Relaxed crystal structures

Ni3RuSi2 (Pmc21), relaxed in r2SCAN:
{"group": "Pmc2_1", "cell": {"a": 3.601, "b": 6.882, "c": 5.538}, "sites": [["Ni", "2a", 0, 0.0732, 0], ["Ni", "2a", 0, 0.3024, 0.3926], ["Ni", "2b", 0.5, 0.1849, 0.6869], ["Ru", "2b", 0.5, 0.4332, 0.0719], ["Si", "2a", 0, 0.374, 0.7901], ["Si", "2b", 0.5, 0.124, 0.2836]]}

La3Ni6Zn5 (Immm), relaxed in r2SCAN:
{"group": "Immm", "cell": {"a": 4.207, "b": 9.108, "c": 12.319}, "sites": [["La", "2a", 0, 0, 0], ["La", "4i", 0, 0, 0.316], ["Ni", "4h", 0, 0.2073, 0.5], ["Ni", "8l", 0, 0.2731, 0.1033], ["Zn", "2d", 0.5, 0, 0.5], ["Zn", "8l", 0, 0.3326, 0.3184]]}

AcNi5Si3 (Cmcm), relaxed in r2SCAN:
{"group": "Cmcm", "cell": {"a": 3.732, "b": 11.794, "c": 11.737}, "sites": [["Ac", "4c", 0, 0.1662, 0.25], ["Ni", "4a", 0, 0, 0], ["Ni", "8f", 0, 0.1954, 0.5651], ["Ni", "8f", 0, 0.4511, 0.1458], ["Si", "4c", 0, 0.8922, 0.25], ["Si", "8f", 0, 0.3833, 0.5318]]}

La2Ni2Si (Immm), relaxed in r2SCAN:
{"group": "Immm", "cell": {"a": 4.122, "b": 5.342, "c": 9.081}, "sites": [["La", "4i", 0, 0, 0.312], ["Ni", "4g", 0, 0.2378, 0], ["Si", "2b", 0, 0.5, 0.5]]}

WNi3 (I4/mmm), relaxed in r2SCAN:
{"group": "I4/mmm", "cell": {"a": 3.551, "c": 7.353}, "sites": [["W", "2a", 0, 0, 0], ["Ni", "2b", 0, 0, 0.5], ["Ni", "4d", 0, 0.5, 0.25]]}
